Relaxed surfaces of NiAsO3 (P-31m)

Miller indices refer to the conventional cell with roughly a = 5.1 Å, c = 5.8 Å. A slab's termination, or an adsorbate's site, needn't be the most stable one. Unless it was free, the lattice is the bulk crystal's, which may come from another functional.

A (0001) slab with H added as an adsorbate (8 As, 1 H, 8 Ni and 24 O atoms, net moment 1 μB), relaxed in r2SCAN+U with the first 12 atoms held:
41
Lattice="4.9912 0 0 0 8.645 0 0 0 23.1709" pbc="T T F"
As 4.989 0.017 5.68
As 2.493 4.339 5.68
O 4.199 1.393 6.342
O 1.676 2.93 6.275
O 4.105 4.31 6.303
O 1.703 5.716 6.342
O 4.172 7.253 6.274
O 1.609 8.633 6.303
Ni 2.479 1.456 7.422
Ni 0.01 2.898 7.443
Ni 4.974 5.778 7.422
Ni 2.505 7.221 7.443
O 3.356 0.009 8.623
O 0.813 1.425 8.638
O 3.303 2.925 8.61
O 0.864 4.331 8.623
O 3.308 5.744 8.637
O 0.806 7.251 8.61
As 4.985 0.013 9.1
As 2.492 4.332 9.113
As 4.975 0 11.554
As 2.477 4.333 11.576
O 1.612 0.013 12.04
O 1.653 5.741 12.022
O 4.159 7.245 12.038
O 4.175 1.412 12.069
O 1.681 2.913 12.064
O 4.097 4.303 12.075
Ni 2.478 1.429 13.198
Ni 0.019 2.887 13.235
Ni 4.953 5.746 13.242
Ni 2.489 7.201 13.23
O 0.783 7.256 14.329
O 3.372 0.052 14.398
O 0.813 1.406 14.419
O 3.292 2.903 14.448
O 0.865 4.34 14.377
O 3.242 5.731 14.366
As 0.005 8.622 14.997
H 3.527 2.399 15.238
As 2.357 4.529 15.23

A (0001) slab with H added as an adsorbate (8 As, 1 H, 8 Ni and 24 O atoms, net moment 1 μB), relaxed in r2SCAN+U with the first 12 atoms held:
41
Lattice="4.9912 0 0 0 8.645 0 0 0 23.1709" pbc="T T F"
As 4.989 0.017 5.68
As 2.493 4.339 5.68
O 4.199 1.393 6.342
O 1.676 2.93 6.275
O 4.105 4.31 6.303
O 1.703 5.716 6.342
O 4.172 7.253 6.274
O 1.609 8.633 6.303
Ni 2.479 1.456 7.422
Ni 0.01 2.898 7.443
Ni 4.974 5.778 7.422
Ni 2.505 7.221 7.443
O 3.361 0.008 8.625
O 0.815 1.424 8.637
O 3.301 2.927 8.611
O 0.86 4.332 8.623
O 3.307 5.745 8.638
O 0.809 7.248 8.608
As 4.99 0.011 9.104
As 2.488 4.334 9.108
As 2.499 4.32 11.569
As 0.005 8.635 11.56
O 4.165 1.395 12.036
O 4.139 4.313 12.002
O 4.165 7.234 12.029
O 1.621 0.002 12.073
O 1.692 2.914 12.072
O 1.693 5.714 12.096
Ni 2.5 1.45 13.25
Ni 4.975 2.857 13.176
Ni 4.96 5.764 13.195
Ni 2.513 7.188 13.281
O 3.384 0.027 14.376
O 0.811 1.416 14.39
O 3.341 2.953 14.378
O 0.868 4.305 14.436
O 3.334 5.675 14.401
O 0.788 7.252 14.352
As 0.008 0.001 14.991
H 0.305 4.249 15.218
As 2.672 4.306 15.229

A (0001) slab (8 As, 8 Ni and 24 O atoms, net moment 2 μB), relaxed in r2SCAN+U with the first 12 atoms held:
40
Lattice="4.9912 0 0 0 8.645 0 0 0 23.1709" pbc="T T F"
As 4.989 0.017 5.68
As 2.493 4.339 5.68
O 4.199 1.393 6.342
O 1.676 2.93 6.275
O 4.105 4.31 6.303
O 1.703 5.716 6.342
O 4.172 7.253 6.274
O 1.609 8.633 6.303
Ni 2.479 1.456 7.422
Ni 0.01 2.898 7.443
Ni 4.974 5.778 7.422
Ni 2.505 7.221 7.443
O 3.357 0.009 8.624
O 0.813 1.426 8.636
O 3.303 2.927 8.605
O 0.862 4.332 8.623
O 3.309 5.747 8.637
O 0.806 7.251 8.606
As 4.987 0.013 9.103
As 2.491 4.334 9.103
As 2.497 4.317 11.559
As 0.003 8.629 11.558
O 1.632 0 12.037
O 4.179 1.398 12.046
O 1.682 2.902 12.041
O 4.126 4.298 12.038
O 1.684 5.723 12.042
O 4.181 7.222 12.04
Ni 2.497 1.436 13.215
Ni 0.003 2.865 13.216
Ni 0.004 5.743 13.246
Ni 2.5 7.202 13.245
O 3.29 5.684 14.339
O 0.795 7.258 14.346
O 3.383 0.023 14.356
O 0.821 1.396 14.365
O 3.317 2.902 14.368
O 0.888 4.276 14.356
As 0.002 0.001 14.981
As 2.499 4.299 14.982
